Relaxed structures from a DFT study of the gas-phase ligand exchange InF3 + Al(C2H5)3 → In(C2H5)F2 + Al(C2H5)2F

They can include metastable forms and fragments. Learned potentials proposed many of the starting structures.

A free molecule (2 C, 2 F, 5 H and 1 In atoms, singlet), relaxed in ωB97X-D3(BJ):
10
pbc="F F F"
In -0.612 1.575 0.166
C 0.542 -0.166 0.522
H 0.351 -0.462 1.566
H 1.599 0.137 0.473
C 0.226 -1.299 -0.457
H -0.83 -1.606 -0.403
H 0.841 -2.187 -0.238
H 0.426 -1.007 -1.499
F -0.573 3.285 1.093
F -1.971 1.73 -1.224

The products' complex (1 Al, 6 C, 3 F, 15 H and 1 In atoms, singlet), relaxed in ωB97X-D3(BJ):
26
pbc="F F F"
In 0.41 0.823 -2.086
F -0.769 -0.818 -1.359
F 1.662 -0.133 -3.204
F 1.097 0.302 -0.117
Al -0.041 -1.054 0.288
C 0.957 -2.726 0.323
H 1.481 -2.818 1.293
H 0.242 -3.57 0.306
C 1.961 -2.862 -0.835
H 1.462 -2.799 -1.816
H 2.712 -2.056 -0.816
H 2.51 -3.819 -0.811
C -1.292 -0.412 1.648
H -2.09 0.194 1.18
H -1.816 -1.279 2.09
C -0.609 0.4 2.762
H -1.313 0.734 3.543
H -0.117 1.303 2.361
H 0.177 -0.185 3.269
C -0.639 2.652 -1.979
H -1.521 2.558 -2.631
H -0.001 3.437 -2.411
C -1.036 2.968 -0.534
H -1.597 3.915 -0.481
H -1.674 2.181 -0.103
H -0.156 3.065 0.121

The products' complex (1 Al, 6 C, 3 F, 15 H and 1 In atoms, singlet), relaxed in ωB97X-D3(BJ):
26
pbc="F F F"
In 0.658 0.748 -2.429
F -0.425 -1.029 -1.636
F -0.585 1.497 -3.734
F 2.198 -0.067 -3.294
Al -0.267 -0.735 0.071
C 1.355 -1.528 0.781
H 1.5 -1.202 1.828
H 1.186 -2.62 0.844
C 2.617 -1.247 -0.052
H 2.504 -1.566 -1.1
H 2.861 -0.171 -0.073
H 3.505 -1.763 0.349
C -1.93 -0.313 0.977
H -1.77 0.528 1.677
H -2.69 0.035 0.256
C -2.457 -1.538 1.751
H -3.387 -1.316 2.298
H -1.724 -1.898 2.492
H -2.675 -2.384 1.077
C 0.591 1.71 -0.489
H 1.548 2.259 -0.491
H 0.703 1.125 0.449
C -0.595 2.678 -0.4
H -0.55 3.291 0.514
H -0.61 3.359 -1.264
H -1.559 2.148 -0.401
